Relaxed structures from a DFT study of a free-standing 1.26 nm diameter [111] nanowire of CoAl (Pm-3m); 54 atoms per repeat

They can include metastable forms, forms that only their symmetry keeps from distorting, and reference structures, such as a clean host or a free molecule. Many lattices were held, and may come from another functional.

A wire (27 Al and 27 Co atoms), relaxed in PBEsol:
54
Lattice="4.8899 0 0 0 22.6 0 0 -11.3 19.5722" pbc="T F F"
Al 2.445 5.65 4.416
Al 0.851 3.366 4.514
Al 4.039 7.934 4.514
Co 0 5.65 4.563
Co 3.312 3.429 4.664
Co 1.578 7.871 4.664
Al 2.429 2.087 6.441
Al 2.461 9.212 6.441
Co 4.881 2.27 6.505
Co 1.652 4.51 6.513
Al 4.09 4.528 6.523
Al 0.8 6.772 6.523
Co 3.238 6.79 6.513
Co 0.009 9.03 6.505
Al 4.091 0.971 8.374
Al 0.799 10.329 8.374
Co 1.638 1.118 8.499
Al 0.815 3.347 8.456
Co 3.26 3.356 8.462
Co 0 5.65 8.487
Al 2.445 5.65 8.465
Co 1.63 7.944 8.462
Al 4.075 7.953 8.457
Co 3.251 10.182 8.499
Al 0.779 -0.058 10.444
Co 3.207 0.103 10.423
Co 4.867 2.246 10.435
Al 2.43 2.263 10.446
Co 1.63 4.525 10.436
Al 4.075 4.506 10.447
Al 0.815 6.794 10.447
Co 3.26 6.775 10.436
Al 2.46 9.037 10.446
Co 0.023 9.055 10.435
Co 1.683 11.197 10.423
Al 4.111 11.358 10.444
Co 1.63 1.126 12.398
Al 0.83 3.385 12.389
Co 3.282 3.385 12.41
Co 0 5.65 12.435
Al 2.445 5.65 12.445
Co 1.608 7.915 12.41
Al 4.06 7.915 12.389
Co 3.26 10.174 12.398
Al 4.075 1 12.471
Al 0.815 10.3 12.471
Co 0.052 2.325 14.271
Co 4.838 8.975 14.271
Al 2.481 2.226 14.4
Co 1.621 4.499 14.354
Co 3.269 6.801 14.354
Al 2.409 9.074 14.4
Al 4.059 4.534 14.544
Al 0.831 6.766 14.544

A wire (27 Al and 27 Co atoms, net moment 8.6 μB), relaxed in PBEsol:
54
Lattice="4.8899 0 0 0 22.6 0 0 -11.3 19.5722" pbc="T F F"
Al 2.445 5.65 4.403
Al 0.86 3.38 4.5
Al 4.03 7.92 4.5
Co 3.331 3.425 4.643
Co 0 5.65 4.568
Co 1.559 7.875 4.644
Al 2.426 2.103 6.448
Al 2.464 9.197 6.448
Co 4.88 2.267 6.492
Co 1.652 4.514 6.513
Al 4.088 4.525 6.522
Al 0.802 6.775 6.522
Co 3.238 6.786 6.513
Co 0.01 9.033 6.492
Al 4.093 0.985 8.383
Al 0.797 10.315 8.383
Co 1.64 1.106 8.503
Al 0.815 3.343 8.454
Co 3.26 3.359 8.463
Co 0 5.65 8.485
Al 2.445 5.65 8.466
Co 1.63 7.941 8.463
Al 4.075 7.957 8.454
Co 3.25 10.194 8.504
Co 3.189 0.084 10.43
Co 4.867 2.247 10.438
Al 2.432 2.261 10.444
Co 1.63 4.524 10.436
Al 4.075 4.507 10.446
Al 0.815 6.793 10.446
Co 3.26 6.776 10.436
Al 2.458 9.039 10.444
Co 0.023 9.053 10.438
Co 1.701 11.216 10.43
Al 0.77 -0.063 10.464
Al 4.12 11.363 10.464
Co 1.63 1.131 12.395
Al 0.828 3.385 12.392
Co 3.282 3.384 12.407
Co 0 5.65 12.432
Co 1.608 7.916 12.407
Al 4.062 7.915 12.392
Co 3.26 10.169 12.395
Al 4.075 0.988 12.478
Al 2.445 5.65 12.45
Al 0.815 10.312 12.478
Co 0.071 2.309 14.284
Co 4.819 8.991 14.284
Al 2.489 2.207 14.395
Co 1.62 4.489 14.363
Co 3.27 6.811 14.363
Al 2.401 9.093 14.395
Al 4.056 4.532 14.528
Al 0.834 6.768 14.528
